Relaxed structures from a DFT study of an adlayer of CH2CHCH2 on Si-terminated PtSi(011) (axes b < a < c)

They can include metastable forms and reference structures, such as a clean host or a free molecule. Learned potentials proposed many of the starting structures, and made any amorphous part.

A slab (C3H5Pt48Si48), relaxed in rev-vdW-DF2 with the first 48 atoms held:
104
Lattice="13.2958 0 0 -5.9615 11.8844 0 0 0 27.5" pbc="T T F"
Si 6.135 1.099 6
Si 12.101 1.52 6
Si 1.321 4.07 6
Si 7.286 4.491 6
Si -3.494 7.041 6
Si 2.472 7.462 6
Si 4.988 10.012 6
Si -2.342 10.433 6
Pt 3.877 0.831 6.859
Pt 8.06 2.352 6.859
Pt -0.938 3.802 6.859
Pt 3.245 5.323 6.859
Pt 7.544 6.773 6.859
Pt -1.569 8.294 6.859
Pt 2.729 9.744 6.859
Pt 6.912 11.265 6.859
Pt 10.164 0.376 7.21
Pt 1.167 1.826 7.21
Pt 5.35 3.347 7.21
Pt 9.648 4.797 7.21
Pt 0.535 6.318 7.21
Pt 4.834 7.768 7.21
Pt -4.279 9.289 7.21
Pt 0.019 10.739 7.21
Si 7.906 0.108 8.069
Si 10.422 2.658 8.069
Si 3.091 3.079 8.069
Si 5.607 5.629 8.069
Si -1.723 6.051 8.069
Si 0.793 8.601 8.069
Si 6.758 9.022 8.069
Si -4.021 11.572 8.069
Si 4.608 0.151 9.099
Si 7.124 2.701 9.099
Si -0.206 3.122 9.099
Si 2.31 5.672 9.099
Si 8.275 6.093 9.099
Si -2.505 8.643 9.099
Si 3.461 9.065 9.099
Si 5.977 11.615 9.099
Pt 0.567 0.984 9.958
Pt 4.866 2.433 9.958
Pt 9.049 3.955 9.958
Pt 0.051 5.405 9.958
Pt 4.234 6.926 9.958
Pt 8.533 8.376 9.958
Pt -0.58 9.897 9.958
Pt 3.719 11.347 9.958
Pt 6.953 0.472 10.266
Pt 11.175 1.969 10.254
Pt 2.134 3.441 10.269
Pt 6.359 4.935 10.256
Pt -2.679 6.411 10.259
Pt 1.546 7.912 10.264
Pt 5.798 9.381 10.253
Pt -3.26 10.882 10.264
Si 2.856 1.302 11.118
Si 8.944 1.641 11.115
Si -1.969 4.268 11.123
Si 4.128 4.606 11.126
Si 6.523 7.228 11.107
Si -0.685 7.576 11.12
Si 1.696 10.214 11.121
Si 7.775 10.58 11.086
Si -0.433 1.207 12.296
Si 5.544 1.657 12.285
Si 8.063 4.194 12.294
Si 0.722 4.6 12.292
Si 3.22 7.132 12.293
Si 9.223 7.575 12.286
Si -1.576 10.141 12.277
Si 4.371 10.535 12.277
Pt 10.535 0.971 13.012
Pt 5.745 3.961 13.036
Pt 0.902 6.917 13.04
Pt 5.208 8.322 13.02
Pt -3.912 9.898 13.011
Pt 0.396 11.344 13.044
Pt 1.543 2.392 13.069
Pt 10.036 5.398 13.055
Pt 3.611 0.445 13.208
Pt 7.842 1.894 13.2
Pt -1.232 3.388 13.205
Pt 3.013 4.835 13.208
Pt 7.263 6.384 13.222
Pt -1.784 7.852 13.205
Pt 2.431 9.322 13.193
Pt 6.654 10.785 13.203
Si 1.339 0.133 14.097
Si 4.958 6.1 14.137
Si 7.519 8.682 14.104
Si 3.847 2.717 14.185
Si 9.787 3.123 14.162
Si -0.992 5.686 14.164
Si 0.158 9.092 14.168
Si 2.668 11.618 14.156
C 6.865 10.683 15.543
H 5.82 10.884 15.802
C -5.463 11.824 15.802
C 7.34 9.282 15.897
H -0.04 0.878 16.01
H 6.559 8.695 16.404
H 8.268 9.258 16.486
H -4.75 11.626 16.62

A slab (C3H5Pt48Si48), relaxed in rev-vdW-DF2 with the first 48 atoms held:
104
Lattice="13.2958 0 0 -5.9615 11.8844 0 0 0 27.5" pbc="T T F"
Si 6.135 1.099 6
Si 12.101 1.52 6
Si 1.321 4.07 6
Si 7.286 4.491 6
Si -3.494 7.041 6
Si 2.472 7.462 6
Si 4.988 10.012 6
Si -2.342 10.433 6
Pt 3.877 0.831 6.859
Pt 8.06 2.352 6.859
Pt -0.938 3.802 6.859
Pt 3.245 5.323 6.859
Pt 7.544 6.773 6.859
Pt -1.569 8.294 6.859
Pt 2.729 9.744 6.859
Pt 6.912 11.265 6.859
Pt 10.164 0.376 7.21
Pt 1.167 1.826 7.21
Pt 5.35 3.347 7.21
Pt 9.648 4.797 7.21
Pt 0.535 6.318 7.21
Pt 4.834 7.768 7.21
Pt -4.279 9.289 7.21
Pt 0.019 10.739 7.21
Si 7.906 0.108 8.069
Si 10.422 2.658 8.069
Si 3.091 3.079 8.069
Si 5.607 5.629 8.069
Si -1.723 6.051 8.069
Si 0.793 8.601 8.069
Si 6.758 9.022 8.069
Si -4.021 11.572 8.069
Si 4.608 0.151 9.099
Si 7.124 2.701 9.099
Si -0.206 3.122 9.099
Si 2.31 5.672 9.099
Si 8.275 6.093 9.099
Si -2.505 8.643 9.099
Si 3.461 9.065 9.099
Si 5.977 11.615 9.099
Pt 0.567 0.984 9.958
Pt 4.866 2.433 9.958
Pt 9.049 3.955 9.958
Pt 0.051 5.405 9.958
Pt 4.234 6.926 9.958
Pt 8.533 8.376 9.958
Pt -0.58 9.897 9.958
Pt 3.719 11.347 9.958
Pt 11.198 1.967 10.245
Pt 6.948 0.466 10.27
Pt 2.137 3.442 10.265
Pt 6.355 4.944 10.263
Pt -2.684 6.409 10.284
Pt 1.545 7.912 10.267
Pt 5.802 9.384 10.263
Pt -3.267 10.885 10.267
Si 8.939 1.661 11.036
Si 2.84 1.3 11.124
Si -1.962 4.274 11.121
Si 4.122 4.615 11.117
Si 6.507 7.244 11.125
Si -0.687 7.582 11.129
Si 1.696 10.205 11.13
Si 7.797 10.549 11.121
Si -0.428 1.225 12.278
Si 5.5 1.635 12.272
Si 8.025 4.215 12.279
Si 0.711 4.626 12.293
Si 3.23 7.18 12.294
Si 9.203 7.569 12.3
Si -1.578 10.12 12.295
Si 4.39 10.543 12.299
Pt 10.526 0.984 12.948
Pt 1.541 2.43 13.043
Pt 5.705 3.95 13.039
Pt -3.901 9.886 13.041
Pt 7.807 1.909 13.101
Pt 9.994 5.369 13.114
Pt 0.919 6.943 13.052
Pt 5.202 8.373 13.069
Pt 0.381 11.321 13.076
Pt 3.577 0.421 13.205
Pt -1.24 3.405 13.204
Pt 3.011 4.875 13.197
Pt 7.23 6.375 13.212
Pt -1.799 7.821 13.213
Pt 2.435 9.378 13.25
Pt 6.693 10.81 13.202
Si 9.761 3.048 14.104
Si 2.665 11.723 14.098
Si 1.294 0.169 14.166
Si 3.804 2.718 14.162
Si -0.992 5.677 14.17
Si 4.949 6.102 14.173
Si 7.49 8.663 14.168
Si 0.134 9.072 14.184
C 8.976 0.149 16.059
H 10.99 0.964 16.081
C 9.929 1.226 16.123
C 9.589 2.623 16.068
H 8.572 2.885 16.383
H 3.406 11.072 16.418
H 7.982 0.368 16.472
H 10.348 3.288 16.505

A slab (C9H15Pt48Si48), relaxed in rev-vdW-DF2 with the first 48 atoms held:
120
Lattice="13.2958 0 0 -5.9615 11.8844 0 0 0 27.5" pbc="T T F"
Si 6.135 1.099 6
Si 12.101 1.52 6
Si 1.321 4.07 6
Si 7.286 4.491 6
Si -3.494 7.041 6
Si 2.472 7.462 6
Si 4.988 10.012 6
Si -2.342 10.433 6
Pt 3.877 0.831 6.859
Pt 8.06 2.352 6.859
Pt -0.938 3.802 6.859
Pt 3.245 5.323 6.859
Pt 7.544 6.773 6.859
Pt -1.569 8.294 6.859
Pt 2.729 9.744 6.859
Pt 6.912 11.265 6.859
Pt 10.164 0.376 7.21
Pt 1.167 1.826 7.21
Pt 5.35 3.347 7.21
Pt 9.648 4.797 7.21
Pt 0.535 6.318 7.21
Pt 4.834 7.768 7.21
Pt -4.279 9.289 7.21
Pt 0.019 10.739 7.21
Si 7.906 0.108 8.069
Si 10.422 2.658 8.069
Si 3.091 3.079 8.069
Si 5.607 5.629 8.069
Si -1.723 6.051 8.069
Si 0.793 8.601 8.069
Si 6.758 9.022 8.069
Si -4.021 11.572 8.069
Si 4.608 0.151 9.099
Si 7.124 2.701 9.099
Si -0.206 3.122 9.099
Si 2.31 5.672 9.099
Si 8.275 6.093 9.099
Si -2.505 8.643 9.099
Si 3.461 9.065 9.099
Si 5.977 11.615 9.099
Pt 0.567 0.984 9.958
Pt 4.866 2.433 9.958
Pt 9.049 3.955 9.958
Pt 0.051 5.405 9.958
Pt 4.234 6.926 9.958
Pt 8.533 8.376 9.958
Pt -0.58 9.897 9.958
Pt 3.719 11.347 9.958
Pt 6.942 0.458 10.249
Pt 1.543 7.904 10.249
Pt 11.179 1.968 10.261
Pt 2.127 3.436 10.26
Pt 6.367 4.936 10.251
Pt -2.685 6.405 10.267
Pt 5.789 9.373 10.259
Pt -3.262 10.879 10.258
Si 2.872 1.287 11.092
Si 8.919 1.66 11.088
Si -1.96 4.269 11.125
Si 4.112 4.629 11.083
Si 6.541 7.228 11.094
Si -0.688 7.57 11.129
Si 1.704 10.192 11.116
Si 7.779 10.565 11.087
Si -0.451 1.171 12.29
Si 5.545 1.614 12.27
Si 8.068 4.164 12.294
Si 0.698 4.594 12.277
Si 3.221 7.112 12.302
Si 9.234 7.558 12.284
Si -1.57 10.084 12.291
Si 4.379 10.511 12.278
Pt 10.52 0.962 12.99
Pt 1.536 2.342 12.997
Pt 5.725 3.946 12.992
Pt 0.913 6.911 13.011
Pt 5.206 8.284 13.02
Pt -3.9 9.883 13.008
Pt 0.4 11.29 13.026
Pt 10.032 5.356 13.081
Pt 3.622 0.415 13.205
Pt 7.807 1.87 13.217
Pt -1.204 3.377 13.212
Pt 2.973 4.799 13.195
Pt 7.292 6.368 13.212
Pt -1.792 7.799 13.225
Pt 2.444 9.322 13.232
Pt 6.65 10.75 13.205
Si 1.343 0.12 14.078
Si 3.859 2.707 14.088
Si 9.83 3.089 14.099
Si 5.005 6.051 14.075
Si 7.534 8.657 14.1
Si 2.699 11.629 14.096
Si -0.969 5.659 14.199
Si 0.153 9.054 14.162
C 8.015 1.763 15.541
C 3.179 4.723 15.509
C 6.852 10.676 15.519
H 6.978 1.969 15.825
C 8.994 2.894 15.808
H 2.134 4.914 15.776
C 4.136 5.876 15.769
H 5.811 10.864 15.805
C -5.488 11.832 15.774
C 8.48 0.356 15.891
H -0.081 0.885 15.947
C 3.669 3.33 15.879
H 3.58 6.813 15.94
C 7.347 9.283 15.889
H 8.463 3.838 16.012
H 2.891 2.742 16.391
H 6.574 8.695 16.409
H 1.732 11.656 16.393
H 9.402 0.325 16.491
H 4.59 3.322 16.48
H 8.275 9.277 16.479
H 9.701 2.692 16.631
H 4.823 5.702 16.615
H -4.796 11.66 16.617

A slab (C9H15Pt48Si48), relaxed in rev-vdW-DF2 with the first 48 atoms held:
120
Lattice="13.2958 0 0 -5.9615 11.8844 0 0 0 27.5" pbc="T T F"
Si 6.135 1.099 6
Si 12.101 1.52 6
Si 1.321 4.07 6
Si 7.286 4.491 6
Si -3.494 7.041 6
Si 2.472 7.462 6
Si 4.988 10.012 6
Si -2.342 10.433 6
Pt 3.877 0.831 6.859
Pt 8.06 2.352 6.859
Pt -0.938 3.802 6.859
Pt 3.245 5.323 6.859
Pt 7.544 6.773 6.859
Pt -1.569 8.294 6.859
Pt 2.729 9.744 6.859
Pt 6.912 11.265 6.859
Pt 10.164 0.376 7.21
Pt 1.167 1.826 7.21
Pt 5.35 3.347 7.21
Pt 9.648 4.797 7.21
Pt 0.535 6.318 7.21
Pt 4.834 7.768 7.21
Pt -4.279 9.289 7.21
Pt 0.019 10.739 7.21
Si 7.906 0.108 8.069
Si 10.422 2.658 8.069
Si 3.091 3.079 8.069
Si 5.607 5.629 8.069
Si -1.723 6.051 8.069
Si 0.793 8.601 8.069
Si 6.758 9.022 8.069
Si -4.021 11.572 8.069
Si 4.608 0.151 9.099
Si 7.124 2.701 9.099
Si -0.206 3.122 9.099
Si 2.31 5.672 9.099
Si 8.275 6.093 9.099
Si -2.505 8.643 9.099
Si 3.461 9.065 9.099
Si 5.977 11.615 9.099
Pt 0.567 0.984 9.958
Pt 4.866 2.433 9.958
Pt 9.049 3.955 9.958
Pt 0.051 5.405 9.958
Pt 4.234 6.926 9.958
Pt 8.533 8.376 9.958
Pt -0.58 9.897 9.958
Pt 3.719 11.347 9.958
Pt 2.128 3.429 10.249
Pt -3.271 10.876 10.249
Pt 6.936 0.46 10.26
Pt 11.181 1.966 10.257
Pt 6.365 4.939 10.261
Pt -2.688 6.407 10.26
Pt 1.553 7.907 10.251
Pt 5.797 9.376 10.267
Si 2.852 1.279 11.116
Si 8.926 1.651 11.088
Si -1.942 4.258 11.091
Si 4.105 4.631 11.089
Si 6.522 7.24 11.125
Si -0.702 7.6 11.084
Si 1.727 10.199 11.094
Si 7.794 10.541 11.129
Si -0.42 1.171 12.291
Si 5.529 1.598 12.279
Si 8.033 4.142 12.291
Si 0.733 4.585 12.27
Si 3.256 7.135 12.295
Si 9.182 7.565 12.278
Si -1.591 10.084 12.303
Si 4.422 10.529 12.284
Pt 10.545 0.97 13.007
Pt 1.549 2.377 13.027
Pt 5.708 3.933 12.991
Pt 10.019 5.314 12.998
Pt 0.912 6.917 12.992
Pt -3.899 9.882 13.011
Pt 0.395 11.256 13.021
Pt 5.22 8.328 13.082
Pt 3.593 0.409 13.232
Pt 7.8 1.837 13.208
Pt -1.19 3.386 13.204
Pt 2.995 4.842 13.219
Pt 7.279 6.348 13.212
Pt -1.839 7.771 13.197
Pt 2.479 9.339 13.212
Pt 6.692 10.771 13.226
Si 3.849 2.716 14.097
Si 9.828 3.092 14.078
Si -0.953 5.677 14.087
Si 5.018 6.06 14.1
Si 0.193 9.022 14.075
Si 2.723 11.628 14.099
Si 1.302 0.141 14.162
Si 7.514 8.63 14.199
C 8.009 1.76 15.524
C 3.207 4.731 15.545
C -1.628 7.692 15.512
H 6.97 1.945 15.814
C 8.965 2.918 15.777
H 2.17 4.934 15.832
C 4.184 5.865 15.811
H -2.673 7.883 15.782
C -0.671 8.845 15.772
C 8.509 0.367 15.89
C 3.676 3.325 15.892
C -1.137 6.299 15.879
H -1.226 9.782 15.946
H 8.409 3.854 15.952
H 3.652 6.808 16.014
H 2.895 2.739 16.4
H -1.912 5.71 16.395
H 1.78 11.663 16.417
H 9.443 0.362 16.471
H 4.603 3.296 16.485
H -0.212 6.291 16.475
H 9.659 2.745 16.617
H 4.892 5.665 16.633
H 0.019 8.669 16.615

A slab (C9H15Pt48Si48), relaxed in rev-vdW-DF2 with the first 48 atoms held:
120
Lattice="13.2958 0 0 -5.9615 11.8844 0 0 0 27.5" pbc="T T F"
Si 6.135 1.099 6
Si 12.101 1.52 6
Si 1.321 4.07 6
Si 7.286 4.491 6
Si -3.494 7.041 6
Si 2.472 7.462 6
Si 4.988 10.012 6
Si -2.342 10.433 6
Pt 3.877 0.831 6.859
Pt 8.06 2.352 6.859
Pt -0.938 3.802 6.859
Pt 3.245 5.323 6.859
Pt 7.544 6.773 6.859
Pt -1.569 8.294 6.859
Pt 2.729 9.744 6.859
Pt 6.912 11.265 6.859
Pt 10.164 0.376 7.21
Pt 1.167 1.826 7.21
Pt 5.35 3.347 7.21
Pt 9.648 4.797 7.21
Pt 0.535 6.318 7.21
Pt 4.834 7.768 7.21
Pt -4.279 9.289 7.21
Pt 0.019 10.739 7.21
Si 7.906 0.108 8.069
Si 10.422 2.658 8.069
Si 3.091 3.079 8.069
Si 5.607 5.629 8.069
Si -1.723 6.051 8.069
Si 0.793 8.601 8.069
Si 6.758 9.022 8.069
Si -4.021 11.572 8.069
Si 4.608 0.151 9.099
Si 7.124 2.701 9.099
Si -0.206 3.122 9.099
Si 2.31 5.672 9.099
Si 8.275 6.093 9.099
Si -2.505 8.643 9.099
Si 3.461 9.065 9.099
Si 5.977 11.615 9.099
Pt 0.567 0.984 9.958
Pt 4.866 2.433 9.958
Pt 9.049 3.955 9.958
Pt 0.051 5.405 9.958
Pt 4.234 6.926 9.958
Pt 8.533 8.376 9.958
Pt -0.58 9.897 9.958
Pt 3.719 11.347 9.958
Pt 6.939 0.485 10.246
Pt 11.174 1.958 10.277
Pt 2.127 3.438 10.264
Pt 6.365 4.933 10.256
Pt -2.68 6.408 10.263
Pt 1.54 7.904 10.261
Pt 5.795 9.371 10.258
Pt -3.265 10.875 10.259
Si 2.864 1.288 11.094
Si 8.944 1.643 11.121
Si -1.972 4.266 11.14
Si 4.11 4.626 11.089
Si 6.546 7.225 11.087
Si -0.694 7.57 11.131
Si 1.716 10.213 11.051
Si 7.774 10.57 11.087
Si -0.473 1.173 12.311
Si 5.554 1.645 12.272
Si 8.085 4.178 12.292
Si 0.671 4.582 12.29
Si 3.216 7.08 12.286
Si 9.245 7.576 12.284
Si -1.576 10.119 12.294
Si 4.387 10.513 12.27
Pt 1.518 2.348 13.007
Pt 5.734 3.956 13.01
Pt 0.881 6.888 13.04
Pt 5.21 8.271 13.003
Pt -3.895 9.889 13.029
Pt 0.404 11.333 12.955
Pt 10.511 0.926 13.075
Pt 10.043 5.41 13.068
Pt 2.454 9.284 13.116
Pt 3.611 0.44 13.214
Pt 7.845 1.895 13.211
Pt -1.256 3.356 13.225
Pt 2.962 4.801 13.206
Pt 7.296 6.37 13.204
Pt 6.652 10.744 13.21
Pt -1.76 7.862 13.263
Si 1.333 0.127 14.085
Si 3.867 2.721 14.093
Si 5.004 6.053 14.078
Si 7.53 8.65 14.098
Si 0.24 9.11 14.107
Si 2.594 11.553 14.099
Si 9.77 3.122 14.196
Si -1.003 5.657 14.194
C 3.172 4.727 15.511
C 6.848 10.663 15.521
H 2.13 4.913 15.795
C 4.128 5.884 15.771
H 5.81 10.854 15.813
C -5.492 11.82 15.782
C 3.671 3.334 15.884
H 3.57 6.82 15.937
C 7.341 9.266 15.889
H -0.089 0.868 15.966
C 0.352 9.579 16.066
C 0.883 10.918 16.128
C 2.285 11.243 16.07
H 0.172 11.746 16.068
H 2.895 2.745 16.398
H 6.568 8.678 16.407
H -0.685 9.497 16.418
H 2.971 10.455 16.408
H 8.498 0.341 16.494
H 4.594 3.333 16.483
H 0.99 8.796 16.498
H 8.268 9.258 16.481
H 4.813 5.714 16.62
H -4.799 11.643 16.623

A slab (C9H15Pt48Si48), relaxed in rev-vdW-DF2 with the first 48 atoms held:
120
Lattice="13.2958 0 0 -5.9615 11.8844 0 0 0 27.5" pbc="T T F"
Si 6.135 1.099 6
Si 12.101 1.52 6
Si 1.321 4.07 6
Si 7.286 4.491 6
Si -3.494 7.041 6
Si 2.472 7.462 6
Si 4.988 10.012 6
Si -2.342 10.433 6
Pt 3.877 0.831 6.859
Pt 8.06 2.352 6.859
Pt -0.938 3.802 6.859
Pt 3.245 5.323 6.859
Pt 7.544 6.773 6.859
Pt -1.569 8.294 6.859
Pt 2.729 9.744 6.859
Pt 6.912 11.265 6.859
Pt 10.164 0.376 7.21
Pt 1.167 1.826 7.21
Pt 5.35 3.347 7.21
Pt 9.648 4.797 7.21
Pt 0.535 6.318 7.21
Pt 4.834 7.768 7.21
Pt -4.279 9.289 7.21
Pt 0.019 10.739 7.21
Si 7.906 0.108 8.069
Si 10.422 2.658 8.069
Si 3.091 3.079 8.069
Si 5.607 5.629 8.069
Si -1.723 6.051 8.069
Si 0.793 8.601 8.069
Si 6.758 9.022 8.069
Si -4.021 11.572 8.069
Si 4.608 0.151 9.099
Si 7.124 2.701 9.099
Si -0.206 3.122 9.099
Si 2.31 5.672 9.099
Si 8.275 6.093 9.099
Si -2.505 8.643 9.099
Si 3.461 9.065 9.099
Si 5.977 11.615 9.099
Pt 0.567 0.984 9.958
Pt 4.866 2.433 9.958
Pt 9.049 3.955 9.958
Pt 0.051 5.405 9.958
Pt 4.234 6.926 9.958
Pt 8.533 8.376 9.958
Pt -0.58 9.897 9.958
Pt 3.719 11.347 9.958
Pt 11.172 1.962 10.249
Pt -2.686 6.4 10.249
Pt 6.944 0.463 10.268
Pt 2.121 3.431 10.26
Pt 6.367 4.937 10.257
Pt 1.55 7.91 10.261
Pt 5.794 9.378 10.26
Pt -3.262 10.878 10.251
Si 2.874 1.286 11.094
Si 8.942 1.627 11.129
Si -1.963 4.25 11.116
Si 4.112 4.622 11.088
Si 6.54 7.229 11.091
Si -0.71 7.602 11.089
Si 1.708 10.211 11.125
Si 7.78 10.571 11.084
Si -0.444 1.17 12.303
Si 5.568 1.615 12.284
Si 8.061 4.141 12.291
Si 0.714 4.568 12.279
Si 3.218 7.112 12.291
Si 9.214 7.556 12.27
Si -1.559 10.106 12.295
Si 4.367 10.536 12.277
Pt 10.543 0.968 13.011
Pt 1.541 2.342 13.021
Pt 5.731 3.94 13.006
Pt 10.031 5.348 13.027
Pt 0.893 6.904 12.991
Pt 5.205 8.284 12.996
Pt -3.902 9.888 12.993
Pt 0.405 11.298 13.082
Pt 3.626 0.425 13.212
Pt 7.839 1.857 13.226
Pt -1.221 3.379 13.233
Pt 2.985 4.807 13.207
Pt 7.291 6.357 13.204
Pt -1.819 7.813 13.219
Pt 2.464 9.319 13.211
Pt 6.642 10.741 13.197
Si 1.34 0.108 14.075
Si 3.869 2.714 14.099
Si -0.966 5.686 14.097
Si 5.013 6.062 14.077
Si 7.528 8.648 14.087
Si 0.204 9.031 14.101
Si 9.783 3.111 14.162
Si 2.699 11.601 14.199
C 3.194 4.731 15.523
C -1.608 7.702 15.545
C 6.851 10.663 15.511
H 2.154 4.918 15.812
C 4.149 5.888 15.776
H -2.645 7.907 15.832
C -0.629 8.834 15.812
H 5.806 10.854 15.78
C -5.488 11.814 15.771
H -0.081 0.867 15.946
C 3.693 3.338 15.889
C -1.141 6.295 15.892
C 7.34 9.269 15.878
H 3.594 6.825 15.95
H -1.159 9.778 16.018
H 2.924 2.749 16.414
H -1.925 5.71 16.397
H 6.562 8.681 16.392
H 4.625 3.332 16.473
H -0.216 6.265 16.488
H 8.263 9.259 16.477
H 4.844 5.716 16.616
H 0.08 8.631 16.632
H -4.798 11.639 16.615

A slab (C12H20Pt48Si48), relaxed in rev-vdW-DF2 with the first 48 atoms held:
128
Lattice="13.2958 0 0 -5.9615 11.8844 0 0 0 27.5" pbc="T T F"
Si 6.135 1.099 6
Si 12.101 1.52 6
Si 1.321 4.07 6
Si 7.286 4.491 6
Si -3.494 7.041 6
Si 2.472 7.462 6
Si 4.988 10.012 6
Si -2.342 10.433 6
Pt 3.877 0.831 6.859
Pt 8.06 2.352 6.859
Pt -0.938 3.802 6.859
Pt 3.245 5.323 6.859
Pt 7.544 6.773 6.859
Pt -1.569 8.294 6.859
Pt 2.729 9.744 6.859
Pt 6.912 11.265 6.859
Pt 10.164 0.376 7.21
Pt 1.167 1.826 7.21
Pt 5.35 3.347 7.21
Pt 9.648 4.797 7.21
Pt 0.535 6.318 7.21
Pt 4.834 7.768 7.21
Pt -4.279 9.289 7.21
Pt 0.019 10.739 7.21
Si 7.906 0.108 8.069
Si 10.422 2.658 8.069
Si 3.091 3.079 8.069
Si 5.607 5.629 8.069
Si -1.723 6.051 8.069
Si 0.793 8.601 8.069
Si 6.758 9.022 8.069
Si -4.021 11.572 8.069
Si 4.608 0.151 9.099
Si 7.124 2.701 9.099
Si -0.206 3.122 9.099
Si 2.31 5.672 9.099
Si 8.275 6.093 9.099
Si -2.505 8.643 9.099
Si 3.461 9.065 9.099
Si 5.977 11.615 9.099
Pt 0.567 0.984 9.958
Pt 4.866 2.433 9.958
Pt 9.049 3.955 9.958
Pt 0.051 5.405 9.958
Pt 4.234 6.926 9.958
Pt 8.533 8.376 9.958
Pt -0.58 9.897 9.958
Pt 3.719 11.347 9.958
Pt 6.936 0.456 10.261
Pt 11.179 1.964 10.256
Pt 2.122 3.427 10.262
Pt 6.365 4.935 10.256
Pt -2.692 6.398 10.261
Pt 1.551 7.906 10.257
Pt 5.789 9.369 10.261
Pt -3.264 10.877 10.256
Si 2.873 1.282 11.098
Si 8.924 1.651 11.087
Si -1.941 4.253 11.098
Si 4.11 4.622 11.088
Si 6.54 7.224 11.098
Si -0.704 7.593 11.087
Si 1.726 10.195 11.098
Si 7.777 10.564 11.088
Si -0.432 1.157 12.295
Si 5.54 1.599 12.271
Si 8.05 4.128 12.295
Si 0.726 4.57 12.271
Si 3.235 7.1 12.295
Si 9.207 7.54 12.27
Si -1.579 10.071 12.294
Si 4.394 10.512 12.271
Pt 10.537 0.959 12.995
Pt 1.547 2.337 13.022
Pt 5.722 3.931 12.996
Pt 10.029 5.308 13.021
Pt 0.908 6.902 12.996
Pt 5.215 8.28 13.021
Pt -3.906 9.872 12.995
Pt 0.4 11.251 13.021
Pt 3.626 0.4 13.217
Pt 7.801 1.831 13.214
Pt -1.188 3.372 13.217
Pt 2.986 4.802 13.214
Pt 7.293 6.343 13.217
Pt -1.829 7.773 13.214
Pt 2.479 9.314 13.217
Pt 6.654 10.744 13.215
Si 1.35 0.104 14.084
Si 3.863 2.697 14.097
Si 9.832 3.075 14.084
Si -0.952 5.668 14.097
Si 5.016 6.048 14.083
Si 7.531 8.638 14.096
Si 0.202 9.019 14.084
Si 2.717 11.61 14.096
C 8.014 1.745 15.529
C 3.197 4.718 15.528
C -1.62 7.691 15.526
C 6.868 10.658 15.53
H 6.975 1.935 15.818
C 8.975 2.896 15.787
H 2.158 4.906 15.817
C 4.155 5.873 15.784
H -2.659 7.881 15.816
C -0.66 8.844 15.784
H 5.83 10.848 15.821
C -5.465 11.808 15.788
C 8.505 0.348 15.89
C 3.692 3.324 15.891
C -1.127 6.296 15.89
C 7.359 9.261 15.89
H -0.054 0.863 15.967
H 8.425 3.835 15.965
H 3.601 6.811 15.956
H -1.213 9.782 15.957
H 2.924 2.737 16.418
H -1.898 5.71 16.414
H 6.586 8.673 16.411
H 1.77 11.645 16.411
H 9.433 0.337 16.481
H 4.623 3.318 16.477
H -0.197 6.29 16.479
H 8.288 9.25 16.48
H 9.671 2.719 16.626
H 4.846 5.701 16.628
H 0.03 8.669 16.628
H -4.77 11.63 16.626
